Relaxed point defects in Cu3AsS4 (Pmn21)

Each is one defect in a periodic cell, named by the atoms that it adds and removes. Nearby atoms may have rearranged, and its site needn't be the most stable one. Unless it was free, the lattice is the bulk crystal's, which may come from another functional.

One S vacancy (As8Cu24S31, charge -2), loosely relaxed in r2SCAN:
63
Lattice="7.3739 6.4065 -6.1267 7.3739 -6.4065 -6.1267 -7.3739 6.4065 -6.1267" pbc="T T T"
As 7.373 5.245 -15.285
S 3.735 7.591 -14.635
S 5.421 4.272 -14.526
S 9.325 4.277 -14.526
Cu 2.451 4.088 -12.47
Cu 7.376 0.985 -12.289
As 3.689 1.064 -12.291
As 11.072 1.069 -12.295
As 3.692 7.525 -12.325
Cu 1.792 10.681 -12.292
Cu 5.409 4.309 -12.243
Cu 9.34 4.311 -12.242
S 5.535 2.13 -11.523
S 9.236 2.128 -11.529
S 1.857 2.16 -11.514
S 7.376 5.231 -11.492
S -0.004 11.767 -11.454
S 1.869 8.58 -11.406
S 3.658 5.476 -11.345
As -0.004 5.366 -9.516
Cu 3.658 -0.903 -9.287
Cu 11.087 -0.9 -9.289
Cu -1.75 2.148 -9.266
Cu 1.779 2.148 -9.258
Cu 5.546 2.079 -9.271
Cu 9.227 2.083 -9.276
As 7.375 5.311 -9.224
As 7.373 -1.189 -9.113
Cu -3.648 5.294 -9.074
Cu 3.665 5.299 -9.076
Cu -1.824 8.53 -9.136
Cu 1.798 8.54 -9.134
S 5.324 -2.206 -8.483
S 9.424 -2.206 -8.489
S 3.664 1.182 -8.5
S 1.735 4.282 -8.456
S 0.011 0.972 -8.438
S 7.387 1.034 -8.445
S 5.567 4.228 -8.428
S 9.186 4.228 -8.429
S -1.729 4.276 -8.444
S -0.007 7.361 -8.423
S -3.684 7.456 -8.397
S 3.664 7.46 -8.399
Cu 4.945 -2.318 -6.331
Cu 7.376 1.584 -6.297
Cu 7.38 -5.372 -6.219
Cu 0.003 0.953 -6.154
As 3.686 1.116 -6.193
Cu -1.813 4.302 -6.178
Cu 1.818 4.301 -6.195
Cu 5.565 4.286 -6.159
S 5.553 -4.239 -5.387
S -1.843 2.147 -5.393
S 1.846 2.154 -5.397
S -3.697 5.386 -5.422
S 3.689 5.394 -5.42
S 5.505 2.175 -5.285
S 0.005 5.306 -5.303
S 3.723 -0.935 -5.218
Cu -1.873 2.068 -3.13
Cu 1.853 2.073 -3.139
S -0.005 1.024 -2.345

One Cu vacancy (As8Cu23S32, charge -1), loosely relaxed in r2SCAN:
63
Lattice="7.3739 6.4065 -6.1267 7.3739 -6.4065 -6.1267 -7.3739 6.4065 -6.1267" pbc="T T T"
As 7.374 5.301 -15.403
S 5.549 4.259 -14.578
S 9.2 4.259 -14.576
S 3.688 7.522 -14.528
Cu 7.374 0.985 -12.297
As 3.685 1.128 -12.262
As 11.063 1.125 -12.268
Cu 1.862 4.261 -12.32
Cu 5.517 4.297 -12.309
Cu 9.228 4.298 -12.307
As 3.683 7.503 -12.284
Cu 1.79 10.724 -12.294
S 1.89 2.131 -11.536
S 5.553 2.147 -11.518
S 9.197 2.146 -11.519
S 0 5.26 -11.474
S 7.372 5.292 -11.476
S 3.679 5.426 -11.499
S 1.854 8.574 -11.514
S -0.002 11.803 -11.455
Cu -1.846 2.11 -9.284
Cu 1.847 2.111 -9.284
As 7.371 -1.1 -9.216
Cu 3.692 -1.007 -9.231
Cu 11.055 -1.009 -9.23
Cu 5.539 2.12 -9.249
Cu 9.209 2.122 -9.25
As -0.002 5.295 -9.226
As 7.375 5.35 -9.225
Cu 3.69 5.414 -9.214
Cu -1.833 8.521 -9.245
Cu 1.83 8.523 -9.245
S 5.549 -2.169 -8.459
S 9.195 -2.168 -8.461
S 0.001 0.977 -8.474
S 7.374 0.981 -8.434
S 3.687 1.115 -8.399
S -1.83 4.247 -8.448
S 1.827 4.246 -8.448
S 5.558 4.261 -8.442
S 9.191 4.26 -8.44
S -0.002 7.378 -8.449
S -3.682 7.534 -8.386
S 3.684 7.537 -8.391
Cu 5.511 -2.146 -6.191
Cu -0.001 0.995 -6.203
Cu 7.375 0.986 -6.153
As 3.69 1.098 -6.154
Cu -1.862 4.292 -6.177
Cu 1.864 4.294 -6.177
Cu 5.581 4.317 -6.168
S 5.481 -4.276 -5.409
S 3.695 -0.981 -5.374
S -1.854 2.142 -5.381
S 1.853 2.143 -5.382
S 5.523 2.169 -5.387
S -3.689 5.433 -5.384
S 3.688 5.435 -5.381
S 0.001 5.275 -5.336
Cu 3.684 -0.992 -3.089
Cu -1.791 2.071 -3.109
Cu 1.794 2.069 -3.108
S 0.001 0.937 -2.26

One As vacancy (As7Cu24S32, charge -3), relaxed in r2SCAN:
63
Lattice="7.3739 6.4065 -6.1267 7.3739 -6.4065 -6.1267 -7.3739 6.4065 -6.1267" pbc="T T T"
As 7.375 5.228 -15.348
S 3.684 7.513 -14.617
S 5.403 4.273 -14.497
S 9.352 4.273 -14.495
Cu 7.377 1.036 -12.457
As 3.652 1.08 -12.296
As 11.093 1.081 -12.297
Cu 1.77 4.332 -12.281
As 3.681 7.523 -12.295
Cu 1.825 10.679 -12.344
Cu 5.453 4.26 -12.219
Cu 9.288 4.262 -12.221
Cu -0.001 7.293 -12.131
S -0.003 11.743 -11.593
S 5.516 2.106 -11.513
S 9.23 2.11 -11.509
S 1.846 2.198 -11.511
S 7.371 5.302 -11.492
S 3.646 5.44 -11.458
S 1.836 8.567 -11.477
S 0.003 5.243 -11.357
Cu 3.715 -0.987 -9.266
Cu 11.036 -0.986 -9.265
As 7.375 -1.125 -9.249
Cu 5.573 2.079 -9.235
Cu 9.174 2.078 -9.235
Cu -1.839 2.191 -9.174
Cu 1.837 2.191 -9.174
Cu -3.613 5.291 -9.154
Cu 3.608 5.292 -9.162
As 7.372 5.302 -9.235
Cu -1.736 8.572 -9.161
Cu 1.75 8.572 -9.153
S 5.5 -2.152 -8.452
S 9.254 -2.157 -8.458
S -0.001 0.995 -8.475
S 3.688 1.107 -8.488
S 5.502 4.232 -8.489
S 9.243 4.232 -8.489
S -1.792 4.266 -8.481
S 1.791 4.266 -8.481
S 0.004 7.37 -8.513
S 7.373 0.967 -8.404
S -3.657 7.476 -8.424
S 3.669 7.473 -8.428
Cu -1.793 4.289 -6.273
Cu 1.796 4.291 -6.272
Cu 7.375 -5.32 -6.165
Cu -0.001 1.049 -6.193
As 3.695 1.113 -6.17
Cu 5.545 4.272 -6.221
Cu 5.601 -2.07 -6.14
S 5.525 -4.211 -5.386
S -1.841 2.168 -5.354
S 1.846 2.163 -5.362
S 5.537 2.164 -5.352
S 0.001 5.341 -5.421
S -3.68 5.387 -5.405
S 3.679 5.391 -5.405
S 3.721 -0.966 -5.326
Cu -1.861 2.12 -3.079
Cu 1.875 2.112 -3.088
S 0.006 1.002 -2.336

One interstitial S atom (As8Cu24S33, charge -2), loosely relaxed in r2SCAN:
65
Lattice="7.3739 6.4065 -6.1267 7.3739 -6.4065 -6.1267 -7.3739 6.4065 -6.1267" pbc="T T T"
As 7.348 5.299 -15.325
S 5.482 4.261 -14.575
S 9.222 4.266 -14.585
S 3.668 7.58 -14.608
Cu 7.477 0.918 -12.342
As 3.643 1.139 -12.29
As 11.099 1.211 -12.286
Cu 5.532 4.261 -12.32
Cu 9.208 4.284 -12.334
As 3.774 7.631 -12.344
Cu 2.026 10.768 -12.322
Cu 1.797 4.183 -12.193
S 5.697 2.048 -11.654
S 3.679 5.558 -11.615
S 9.171 2.145 -11.542
S 7.365 5.292 -11.483
S 1.928 8.629 -11.547
S 0.057 11.478 -11.471
S 0.775 2.284 -11.399
S 0.011 5.495 -11.443
S 3.159 3.05 -10.624
Cu 5.472 2.082 -9.357
Cu 9.135 2.104 -9.27
Cu 3.61 5.23 -9.331
Cu -1.787 8.565 -9.282
Cu 1.93 8.567 -9.288
As 7.366 -1.094 -9.175
Cu 11.032 -0.981 -9.219
Cu 3.75 -0.938 -9.175
Cu -1.823 2.108 -9.22
Cu 1.613 2.231 -9.226
As 7.377 5.278 -9.246
As -0.073 5.412 -9.197
S 5.547 4.24 -8.486
S 9.211 4.244 -8.45
S -3.573 7.467 -8.493
S 0.043 7.489 -8.457
S 5.511 -2.179 -8.378
S 9.217 -2.177 -8.389
S 7.316 1.021 -8.416
S -1.859 4.259 -8.418
S 3.654 7.4 -8.427
S -0.016 0.977 -8.326
S 3.605 1.158 -8.335
S 1.681 4.384 -8.277
Cu 7.137 -5.831 -6.348
Cu 7.389 1.163 -6.176
Cu -1.774 4.346 -6.172
Cu 5.484 4.382 -6.236
Cu 5.582 -2.029 -6.137
Cu 0.036 1.031 -6.095
As 3.751 1.027 -6.107
Cu 1.934 4.254 -6.048
S -1.756 2.231 -5.356
S 5.547 2.25 -5.402
S 3.704 5.497 -5.372
S 5.868 -4.159 -5.326
S 3.684 -1.093 -5.346
S 1.916 2.107 -5.341
S 0.083 5.26 -5.319
S -3.57 5.415 -5.335
Cu 3.68 -1.066 -3.085
Cu -1.921 2.117 -3.102
Cu 1.916 2.083 -3.055
S -0.019 0.965 -2.381

One interstitial As atom (As9Cu24S32, charge +1), loosely relaxed in r2SCAN:
65
Lattice="7.3739 6.4065 -6.1267 7.3739 -6.4065 -6.1267 -7.3739 6.4065 -6.1267" pbc="T T T"
As 7.345 5.312 -15.349
S 9.158 4.243 -14.586
S 3.688 7.536 -14.569
S 5.526 4.253 -14.547
Cu 7.521 0.843 -12.392
As 3.326 1.035 -12.358
As 11.077 1.106 -12.317
Cu 1.821 4.264 -12.341
Cu 9.199 4.316 -12.332
As 3.675 7.611 -12.343
Cu 1.813 10.719 -12.342
Cu 5.601 4.395 -12.249
S 1.477 2.104 -11.59
S 9.299 2.168 -11.55
S 3.661 5.528 -11.567
S -0.015 5.293 -11.475
S 7.45 5.502 -11.493
S 1.837 8.586 -11.527
S -0.056 11.633 -11.457
S 6.416 2.427 -11.273
As 4.259 2.789 -10.927
Cu -1.849 2.118 -9.285
Cu 1.829 2.069 -9.338
Cu 9.24 2.137 -9.284
Cu 3.688 5.365 -9.258
Cu 1.845 8.526 -9.276
As 7.352 -1.125 -9.231
Cu 3.636 -1.037 -9.25
Cu 11.05 -1.01 -9.214
As -0.018 5.292 -9.249
As 7.347 5.333 -9.249
Cu -1.847 8.519 -9.208
Cu 5.653 1.983 -9.132
S 5.516 -2.156 -8.464
S 9.181 -2.172 -8.48
S -0.023 0.995 -8.469
S 1.807 4.232 -8.489
S -1.852 4.257 -8.499
S 9.155 4.253 -8.473
S 0.003 7.376 -8.48
S 7.473 0.933 -8.372
S 3.688 1.065 -8.377
S 5.535 4.294 -8.383
S -3.727 7.501 -8.441
S 3.679 7.511 -8.432
Cu -1.905 4.345 -6.256
Cu 7.149 -5.539 -6.247
Cu 5.511 -2.097 -6.202
Cu -0.012 1.167 -6.225
Cu 1.843 4.326 -6.23
Cu 7.365 1.019 -6.123
As 3.681 1.08 -6.126
Cu 5.424 4.287 -6.131
S 5.488 -4.247 -5.424
S 3.672 -1.003 -5.388
S 5.501 2.143 -5.364
S -1.883 2.229 -5.409
S 1.883 2.206 -5.417
S -0.029 5.236 -5.355
S -3.735 5.409 -5.383
S 3.638 5.451 -5.365
Cu -1.866 2.129 -3.154
Cu 1.823 2.105 -3.168
Cu 3.635 -1.021 -3.125
S -0.031 0.989 -2.356

S in place of one Cu atom (As8Cu23S33, charge +1), loosely relaxed in r2SCAN:
64
Lattice="7.3739 6.4065 -6.1267 7.3739 -6.4065 -6.1267 -7.3739 6.4065 -6.1267" pbc="T T T"
As 7.371 5.21 -15.352
S 5.53 4.21 -14.556
S 9.215 4.211 -14.56
S 3.677 7.511 -14.512
Cu 7.374 0.94 -12.298
Cu 1.898 4.33 -12.295
Cu 5.512 4.257 -12.305
Cu 9.223 4.261 -12.31
As 3.681 7.484 -12.275
Cu 1.826 10.646 -12.313
As 3.771 1.086 -12.247
As 10.974 1.088 -12.241
S 5.596 2.124 -11.493
S 9.146 2.127 -11.494
S -0.001 5.232 -11.456
S 7.369 5.239 -11.515
S 3.726 5.426 -11.478
S 1.855 8.528 -11.501
S 2.126 2.27 -11.391
S -0.001 11.601 -11.396
As 7.373 5.212 -9.286
As 7.372 -1.077 -9.212
Cu 3.642 -1.002 -9.24
Cu 11.105 -0.999 -9.24
Cu -1.824 2.076 -9.194
Cu 1.809 2.07 -9.2
Cu 5.556 2.069 -9.229
Cu 9.184 2.066 -9.231
As -0.002 5.29 -9.214
Cu 3.687 5.393 -9.205
Cu -1.855 8.472 -9.246
Cu 1.859 8.471 -9.243
S 0.001 7.371 -8.453
S 5.52 -2.084 -8.418
S 9.228 -2.082 -8.418
S -0.007 0.937 -8.443
S 7.37 0.978 -8.393
S 3.688 1.104 -8.388
S -1.824 4.247 -8.431
S 1.823 4.246 -8.434
S 5.536 4.224 -8.442
S 9.21 4.222 -8.442
S -3.695 7.497 -8.377
S 3.698 7.497 -8.373
S 7.38 -5.001 -6.787
Cu 5.473 -2.078 -6.168
Cu 0 0.985 -6.168
As 3.688 1.074 -6.151
Cu 5.543 4.244 -6.188
Cu -1.877 4.308 -6.175
Cu 1.87 4.308 -6.177
Cu 7.372 0.958 -6.128
S 3.641 -0.984 -5.352
S 1.856 2.149 -5.401
S 5.514 2.124 -5.377
S -1.858 2.15 -5.399
S -3.719 5.408 -5.375
S 3.713 5.408 -5.375
S 5.248 -4.138 -5.261
S -0.002 5.246 -5.326
Cu -1.982 2.249 -3.168
Cu 1.981 2.25 -3.168
Cu 3.681 -1.014 -3.08
S -0.001 1.224 -2.565

Cu in place of one S atom (As8Cu25S31, charge +1), loosely relaxed in r2SCAN:
64
Lattice="7.3739 6.4065 -6.1267 7.3739 -6.4065 -6.1267 -7.3739 6.4065 -6.1267" pbc="T T T"
As 7.337 5.294 -15.34
Cu 3.721 5.398 -15.343
S 5.537 4.205 -14.58
S 9.178 4.272 -14.594
S 3.664 7.525 -14.525
Cu 7.374 0.98 -12.363
Cu 1.651 4.37 -12.401
As 3.718 1.108 -12.297
As 11.038 1.122 -12.275
Cu 5.53 4.274 -12.322
Cu 9.207 4.291 -12.335
As 3.632 7.54 -12.287
Cu 1.882 10.75 -12.314
S 5.538 2.141 -11.524
S 1.828 2.177 -11.465
S 9.2 2.151 -11.527
S 7.363 5.284 -11.459
S -0.127 5.373 -11.465
S 3.658 5.368 -11.49
S 1.831 8.603 -11.52
S 0.023 11.714 -11.459
Cu 2.178 4.068 -10.025
Cu 1.83 1.639 -9.312
Cu 5.607 2.124 -9.271
Cu 9.217 2.14 -9.269
Cu 4.103 5.64 -9.329
Cu -1.832 8.446 -9.255
Cu 1.738 8.54 -9.266
As 7.324 -1.071 -9.209
Cu 3.646 -0.937 -9.234
Cu -1.879 2.14 -9.246
As 0.188 5.177 -9.208
As 7.421 5.325 -9.219
Cu -3.629 5.407 -9.222
S 5.485 -2.144 -8.468
S 9.176 -2.135 -8.476
S -1.781 4.272 -8.473
S 9.245 4.271 -8.452
S -0.004 7.316 -8.488
S -0.086 0.981 -8.422
S 7.389 1.008 -8.439
S 3.743 1.176 -8.386
S 5.585 4.248 -8.434
S -3.713 7.535 -8.404
S 3.607 7.568 -8.406
Cu 7.299 -5.395 -6.17
Cu 5.448 -2.101 -6.216
Cu -0.107 0.981 -6.157
Cu 7.361 1.069 -6.169
Cu -1.839 4.296 -6.217
Cu 5.597 4.27 -6.193
As 3.67 1.098 -6.14
Cu 1.958 4.28 -5.545
S 5.481 -4.223 -5.382
S 3.648 -0.975 -5.376
S 1.787 2.109 -5.411
S -1.904 2.164 -5.38
S 5.486 2.162 -5.373
S -3.662 5.446 -5.383
S 3.792 5.441 -5.38
S -0.02 5.302 -5.326
Cu -1.891 2.086 -3.122
Cu 1.814 2.121 -3.132
S -0.026 1.005 -2.313

Cu in place of one S atom (As8Cu25S31, charge -1), loosely relaxed in r2SCAN:
64
Lattice="7.3739 6.4065 -6.1267 7.3739 -6.4065 -6.1267 -7.3739 6.4065 -6.1267" pbc="T T T"
As 7.374 5.335 -15.324
S 5.551 4.258 -14.565
S 9.2 4.26 -14.566
S 3.722 7.537 -14.586
Cu 2.179 4.235 -12.458
Cu 7.375 0.923 -12.317
Cu 5.478 4.253 -12.286
Cu 9.271 4.253 -12.286
As 3.716 7.509 -12.323
Cu 1.875 10.702 -12.297
As 3.682 1.11 -12.226
As 11.068 1.108 -12.229
S 5.605 2.096 -11.551
S 9.146 2.094 -11.552
S 1.58 2.334 -11.469
S 7.374 5.243 -11.47
S 1.868 8.539 -11.485
S 0.001 11.655 -11.457
S 3.686 5.427 -11.449
Cu 0.002 3.909 -11.165
Cu 5.513 2.097 -9.291
Cu 9.237 2.1 -9.294
As 0 5.326 -9.31
As 7.373 -1.097 -9.204
Cu 3.677 -0.987 -9.247
Cu 11.081 -0.989 -9.247
Cu -1.782 2.191 -9.227
Cu 1.782 2.192 -9.228
As 7.373 5.27 -9.224
Cu -3.654 5.376 -9.167
Cu 3.652 5.374 -9.167
Cu -1.808 8.528 -9.219
Cu 1.806 8.531 -9.22
S 5.523 -2.192 -8.51
S 9.224 -2.19 -8.512
S 7.375 1.005 -8.465
S 3.653 1.132 -8.457
S 0 0.987 -8.386
S 5.539 4.233 -8.445
S 9.209 4.233 -8.444
S -1.797 4.302 -8.363
S 1.796 4.3 -8.362
S 0 7.395 -8.442
S -3.63 7.499 -8.368
S 3.629 7.498 -8.371
Cu 5.194 -2.172 -6.331
Cu 7.375 1.407 -6.301
Cu 7.374 -5.532 -6.224
As 3.659 1.102 -6.194
Cu 5.504 4.292 -6.171
Cu 0 0.961 -6.134
Cu -1.83 4.261 -6.128
Cu 1.833 4.263 -6.127
S 1.849 2.112 -5.351
S 5.509 2.131 -5.357
S -3.653 5.37 -5.384
S 3.658 5.367 -5.384
S 5.8 -4.07 -5.341
S 3.688 -0.981 -5.322
S -1.847 2.111 -5.35
S 0.001 5.253 -5.318
Cu -1.863 2.025 -3.073
Cu 1.863 2.027 -3.074
S 0 0.949 -2.322

Cu in place of one S atom (As8Cu25S31, charge -3), loosely relaxed in r2SCAN:
64
Lattice="7.3739 6.4065 -6.1267 7.3739 -6.4065 -6.1267 -7.3739 6.4065 -6.1267" pbc="T T T"
As 7.371 5.291 -15.278
S 3.755 7.65 -14.739
S 9.325 4.308 -14.556
S 5.422 4.308 -14.55
Cu 2.35 4.21 -12.467
As 3.71 7.532 -12.361
Cu 7.371 0.942 -12.329
As 3.688 1.105 -12.256
Cu 5.401 4.302 -12.263
Cu 9.327 4.302 -12.273
Cu 1.834 10.687 -12.313
As 11.084 1.113 -12.237
S 5.596 2.118 -11.581
S 9.144 2.116 -11.595
S 1.612 2.348 -11.503
S 7.367 5.22 -11.518
S -0.005 11.715 -11.46
S 3.685 5.485 -11.35
S 1.857 8.558 -11.439
Cu 0.082 4.006 -11.262
Cu 3.621 -0.842 -9.354
Cu 11.126 -0.84 -9.358
As 0.001 5.382 -9.363
Cu 5.525 2.086 -9.332
Cu 9.219 2.097 -9.349
Cu -1.728 2.234 -9.269
Cu 1.729 2.229 -9.27
As 7.37 5.323 -9.249
Cu -1.832 8.575 -9.171
Cu 1.829 8.575 -9.17
As 7.371 -1.184 -9.08
Cu -3.677 5.325 -9.105
Cu 3.668 5.317 -9.066
S 3.618 1.234 -8.573
S 9.48 -2.15 -8.514
S 5.277 -2.142 -8.522
S 7.376 1.038 -8.488
S 9.179 4.236 -8.456
S 0 1.005 -8.409
S 5.566 4.231 -8.449
S -1.763 4.339 -8.361
S -0.001 7.445 -8.446
S -3.644 7.466 -8.386
S 3.636 7.466 -8.377
S 1.751 4.323 -8.35
Cu 7.373 -5.502 -6.263
Cu 5.099 -2.162 -6.336
Cu 7.376 1.5 -6.322
As 3.659 1.132 -6.219
Cu 5.531 4.28 -6.181
Cu -0.002 0.932 -6.147
Cu -1.782 4.256 -6.126
Cu 1.759 4.252 -6.113
S -3.658 5.362 -5.459
S 3.64 5.35 -5.463
S 5.889 -3.98 -5.363
S 3.688 -0.93 -5.257
S -1.83 2.119 -5.346
S 1.823 2.114 -5.335
S 5.523 2.149 -5.313
S -0.011 5.317 -5.256
Cu -1.891 2.098 -3.075
Cu 1.867 2.095 -3.063
S -0.012 1.038 -2.344

Cu in place of one As atom (As7Cu25S32, charge -4), loosely relaxed in r2SCAN:
64
Lattice="7.3739 6.4065 -6.1267 7.3739 -6.4065 -6.1267 -7.3739 6.4065 -6.1267" pbc="T T T"
As 7.372 5.322 -15.327
S 3.683 7.497 -14.68
S 5.471 4.27 -14.551
S 9.275 4.275 -14.55
Cu 7.372 0.985 -12.384
As 3.676 1.15 -12.256
As 11.084 1.15 -12.254
Cu 1.843 4.306 -12.271
Cu 5.49 4.296 -12.281
Cu 9.257 4.291 -12.28
As 3.684 7.531 -12.304
Cu 1.857 10.682 -12.275
S 7.376 5.322 -11.591
S 1.709 2.199 -11.469
S 5.647 2.17 -11.504
S 9.115 2.159 -11.513
S -0.002 5.307 -11.538
S 3.673 5.394 -11.466
S 1.772 8.554 -11.453
S -0.003 11.713 -11.522
As 7.373 -1.12 -9.263
Cu 3.708 -1.022 -9.261
Cu 11.04 -1.024 -9.261
Cu -0.003 5.329 -9.319
Cu 5.567 2.109 -9.239
Cu 9.185 2.111 -9.243
Cu -1.845 2.167 -9.2
Cu 1.843 2.167 -9.201
Cu -3.664 5.306 -9.17
Cu 3.665 5.309 -9.169
As 7.37 5.302 -9.249
Cu -1.794 8.538 -9.172
Cu 1.785 8.546 -9.172
S 3.693 1.093 -8.551
S -1.814 4.274 -8.452
S 1.81 4.275 -8.455
S -0.002 7.392 -8.472
S -3.664 7.461 -8.475
S 3.65 7.463 -8.469
S 5.494 -2.157 -8.438
S 9.253 -2.156 -8.434
S 7.376 0.972 -8.44
S -0.001 1.052 -8.437
S 5.513 4.238 -8.411
S 9.233 4.24 -8.415
Cu 7.373 -5.414 -6.165
Cu -0.001 1.018 -6.17
Cu 7.371 0.998 -6.153
As 3.69 1.124 -6.178
Cu -1.837 4.265 -6.225
Cu 1.835 4.263 -6.228
Cu 5.524 -2.096 -6.149
Cu 5.509 4.278 -6.147
S -0.001 5.312 -5.477
S -3.669 5.369 -5.408
S 3.661 5.371 -5.408
S 5.676 -4.197 -5.339
S 3.695 -1.01 -5.34
S 5.599 2.15 -5.327
S -1.782 2.154 -5.331
S 1.784 2.153 -5.334
Cu -1.857 2.098 -3.062
Cu 1.849 2.103 -3.067
S -0.002 1.005 -2.301

As in place of one S atom (As9Cu24S31, charge -1), relaxed in r2SCAN:
64
Lattice="7.3739 6.4065 -6.1267 7.3739 -6.4065 -6.1267 -7.3739 6.4065 -6.1267" pbc="T T T"
As 7.369 5.403 -15.326
S 5.566 4.201 -14.608
S 9.179 4.205 -14.602
S 3.63 7.479 -14.528
Cu 7.374 0.998 -12.292
As 3.694 1.106 -12.304
As 11.042 1.107 -12.301
Cu 1.84 4.284 -12.293
Cu 5.547 4.29 -12.346
Cu 9.186 4.298 -12.337
As 3.685 7.502 -12.294
Cu 1.85 10.688 -12.272
S 1.869 2.145 -11.514
S 5.526 2.161 -11.517
S 9.212 2.165 -11.512
S -0.008 5.284 -11.452
S 3.698 5.418 -11.526
S 7.365 5.351 -11.501
S 1.849 8.542 -11.516
S -0.008 11.668 -11.45
Cu 1.955 2.134 -9.262
Cu 5.555 2.139 -9.25
Cu -1.961 2.155 -9.264
Cu 3.724 5.398 -9.263
Cu -1.819 8.482 -9.268
Cu 1.803 8.486 -9.252
As 7.374 -1.111 -9.221
Cu 11.093 -1.053 -9.222
Cu 3.643 -1.049 -9.228
Cu 9.193 2.125 -9.243
As 0.002 5.266 -9.208
As 7.375 5.288 -9.242
S 5.542 -2.155 -8.447
S 9.204 -2.159 -8.437
S 7.37 0.966 -8.443
S 3.751 1.073 -8.408
As -0.007 1.186 -8.427
S 9.196 4.244 -8.42
S -1.874 4.284 -8.443
S 1.878 4.28 -8.443
S 5.55 4.253 -8.429
S -0.007 7.352 -8.447
S -3.679 7.501 -8.417
S 3.674 7.507 -8.411
Cu 5.518 -2.122 -6.179
Cu 7.372 0.994 -6.177
As 3.67 1.094 -6.172
Cu -1.871 4.3 -6.18
Cu 1.863 4.305 -6.181
Cu 5.509 4.281 -6.157
Cu 7.374 -5.433 -6.15
Cu 0.003 1.055 -6.107
S 5.493 -4.259 -5.392
S 3.668 -0.99 -5.398
S 5.504 2.133 -5.401
S -3.695 5.436 -5.375
S 3.688 5.438 -5.371
S -1.893 2.178 -5.341
S 1.876 2.185 -5.339
S -0.005 5.285 -5.34
Cu 3.638 -1.016 -3.135
Cu -1.847 2.106 -3.084
Cu 1.845 2.107 -3.081
S -0.002 0.958 -2.304
